Relaxed crystal structures

AgSi3As5 (P63mc), relaxed in r2SCAN+rVV10:
{"group": "P6_3mc", "cell": {"a": 3.645, "c": 34.361}, "sites": [["Ag", "2a", 0, 0, 0], ["Si", "2b", "1/3", "2/3", 0.0492], ["Si", "2b", "1/3", "2/3", 0.8258], ["Si", "2b", "1/3", "2/3", 0.8937], ["As", "2a", 0, 0, 0.0841], ["As", "2a", 0, 0, 0.2944], ["As", "2a", 0, 0, 0.4249], ["As", "2b", "1/3", "2/3", 0.1643], ["As", "2b", "1/3", "2/3", 0.7032]]}

AgSi3As5 (C2221), relaxed in r2SCAN+rVV10:
{"group": "C222_1", "cell": {"a": 5.494, "b": 26.334, "c": 5.427}, "sites": [["Ag", "4b", 0, 0.0586, 0.25], ["Si", "4b", 0.5, 0.0498, 0.75], ["Si", "4b", 0, 0.1638, 0.75], ["Si", "4b", 0.5, 0.1614, 0.25], ["As", "4a", 0.2554, 0, 0], ["As", "8c", 0.7354, 0.1092, 0.976], ["As", "8c", 0.1667, 0.2147, 0.0877]]}

AgSi2As3 (Cc), no spin, relaxed in r2SCAN+rVV10:
{"group": "Cc", "cell": {"a": 6.834, "b": 12.01, "c": 6.756, "beta": 107.87}, "sites": [["Ag", "4a", 0, 0.0788, 0], ["Si", "4a", 0.0169, 0.4145, -0.0144], ["Si", "4a", -0.0116, 0.743, -0.0185], ["As", "4a", 0.3889, 0.0763, 0.1132], ["As", "4a", 0.369, 0.3989, 0.1074], ["As", "4a", 0.3628, 0.7595, 0.1049]]}

AgSi3As5 (P21/m), relaxed in r2SCAN+rVV10:
{"group": "P2_1/m", "cell": {"a": 6.503, "b": 3.683, "c": 16.412, "beta": 95.05}, "sites": [["Ag", "2e", 0.4679, 0.75, 0.9331], ["Si", "2e", 0.8434, 0.25, 0.8399], ["Si", "2e", 0.9516, 0.75, 0.6601], ["Si", "2e", 0.4527, 0.25, 0.6702], ["As", "2e", 0.867, 0.25, 0.9858], ["As", "2e", 1.0423, 0.75, 0.8015], ["As", "2e", 0.488, 0.25, 0.8169], ["As", "2e", 0.1125, 0.25, 0.5986], ["As", "2e", 0.6003, 0.75, 0.6021]]}

AgSi3As5 (P21/c), relaxed in r2SCAN+rVV10:
{"group": "P2_1/c", "cell": {"a": 70.347, "b": 3.655, "c": 6.319, "beta": 90.25}, "sites": [["Ag", "4e", 0.0106, 0.2483, 0.3756], ["Ag", "4e", 0.0312, 0.7539, 0.1263], ["As", "4e", 0.0666, 0.9911, 0.1475], ["As", "4e", 0.0856, 0.0049, 0.8159], ["As", "4e", 0.1226, -0.0032, 0.4816], ["As", "4e", 0.1415, 0.0026, 0.1493], ["As", "4e", 0.1867, -0.0002, 0.817], ["Si", "4e", 0.2022, 0.0002, 0.1512], ["Si", "4e", 0.2355, 0, 0.1529], ["As", "4e", 0.251, 0, 0.8202], ["As", "4e", 0.2991, 0, 0.1569], ["Si", "4e", 0.3145, 0, 0.8241], ["Si", "4e", 0.3479, 0, 0.8258], ["As", "4e", 0.3634, 0, 0.1601], ["As", "4e", 0.4116, 0, 0.8286], ["Si", "4e", 0.427, 0, 0.1628], ["Si", "4e", 0.4604, 0, 0.1645], ["As", "4e", 0.4759, 0, 0.8317]]}

AgSi3As5 (P2/c), relaxed in r2SCAN+rVV10:
{"group": "P2/c", "cell": {"a": 16.109, "b": 7.537, "c": 6.425, "beta": 90.62}, "sites": [["Ag", "4g", 0.0713, 0.5763, 0.0989], ["Si", "4g", 0.1616, 0.1218, 0.0996], ["Si", "4g", 0.3391, 0.8742, 0.2511], ["Si", "4g", 0.3335, 0.379, 0.2489], ["As", "4g", 0.0159, 0.1558, 0.0603], ["As", "4g", 0.1925, 0.8418, 0.2429], ["As", "4g", 0.1881, 0.3779, 0.2817], ["As", "4g", 0.4013, 0.1289, 0.4151], ["As", "4g", 0.4019, 0.6231, 0.4187]]}

AgSi3As5 (P21/c), relaxed in r2SCAN+rVV10:
{"group": "P2_1/c", "cell": {"a": 69.579, "b": 3.661, "c": 6.331, "beta": 88.56}, "sites": [["Ag", "4e", 0.0106, 0.2485, 0.3725], ["Ag", "4e", 0.0314, 0.7567, 0.117], ["As", "4e", 0.0678, 0.9929, 0.1198], ["Si", "4e", 0.0834, 0.0044, 0.7825], ["Si", "4e", 0.1171, 0.0034, 0.774], ["As", "4e", 0.1326, -0.0027, 0.1032], ["As", "4e", 0.1809, 0.0001, 0.7562], ["Si", "4e", 0.1964, -0.0001, 0.0853], ["Si", "4e", 0.2302, 0, 0.076], ["As", "4e", 0.2458, 0, 0.7383], ["As", "4e", 0.2944, 0, 0.0587], ["Si", "4e", 0.31, 0, 0.721], ["Si", "4e", 0.3437, 0, 0.7116], ["As", "4e", 0.3593, 0, 0.0408], ["As", "4e", 0.4052, 0, 0.6939], ["As", "4e", 0.4243, 0, 0.3552], ["As", "4e", 0.462, 0, 0.0109], ["As", "4e", 0.4809, 0, 0.6722]]}

AgSi3As5 (C2/m), relaxed in r2SCAN+rVV10:
{"group": "C2/m", "cell": {"a": 14.132, "b": 3.642, "c": 32.192, "beta": 90.75}, "sites": [["Ag", "4i", 0.0367, 0, 0.4546], ["Ag", "4i", 0.3992, 0, 0.4854], ["Si", "4i", 0.0799, 0, 0.0076], ["Si", "4i", 0.1888, 0, 0.7779], ["Si", "4i", 0.2425, 0, 0.5931], ["Si", "4i", 0.2571, 0, 0.3182], ["Si", "4i", 0.399, 0, 0.145], ["Si", "4i", 0.4745, 0, 0.081], ["As", "4i", 0.0271, 0, 0.7572], ["As", "4i", 0.0784, 0, 0.6111], ["As", "4i", 0.0848, 0, 0.0811], ["As", "4i", 0.2085, 0, 0.8513], ["As", "4i", 0.2214, 0, 0.2463], ["As", "4i", 0.2287, 0, 0.4506], ["As", "4i", 0.3311, 0, 0.6555], ["As", "4i", 0.3505, 0, 0.0281], ["As", "4i", 0.4242, 0, 0.3367], ["As", "4i", 0.4752, 0, 0.8037]]}

Si3As5 (C2/m), no spin, relaxed in r2SCAN+rVV10:
{"group": "C2/m", "cell": {"a": 14.274, "b": 3.648, "c": 30.484, "beta": 98.45}, "sites": [["Si", "4i", 0.0814, 0, 0.0084], ["Si", "4i", 0.1139, 0, 0.7614], ["Si", "4i", 0.0623, 0, 0.5656], ["Si", "4i", 0.3811, 0, 0.3418], ["Si", "4i", 0.4451, 0, 0.1551], ["Si", "4i", 0.4984, 0, 0.0863], ["As", "4i", 0.9463, 0, 0.7418], ["As", "4i", 0.9124, 0, 0.591], ["As", "4i", 0.1078, 0, 0.0868], ["As", "4i", 0.1595, 0, 0.8396], ["As", "4i", 0.3075, 0, 0.2668], ["As", "4i", 0.4159, 0, 0.4819], ["As", "4i", 0.1889, 0, 0.6249], ["As", "4i", 0.36, 0, 0.0295], ["As", "4i", 0.5532, 0, 0.3541], ["As", "4i", 0.4119, 0, 0.7918]]}

Si3As5 (R-3m), no spin, relaxed in r2SCAN+rVV10:
{"group": "R-3m", "cell": {"a": 3.671, "c": 187.848}, "sites": [["As", "6c", 0, 0, 0.3264], ["As", "6c", 0, 0, 0.0139], ["As", "6c", 0, 0, 0.3608], ["As", "6c", 0, 0, 0.2988], ["As", "6c", 0, 0, 0.0509], ["As", "6c", 0, 0, 0.0749], ["As", "6c", 0, 0, 0.241], ["As", "6c", 0, 0, 0.217], ["As", "6c", 0, 0, 0.1339], ["As", "6c", 0, 0, 0.1579], ["Si", "6c", 0, 0, 0.39], ["Si", "6c", 0, 0, 0.4025], ["Si", "6c", 0, 0, 0.4314], ["Si", "6c", 0, 0, 0.444], ["Si", "6c", 0, 0, 0.473], ["Si", "6c", 0, 0, 0.4855]]}
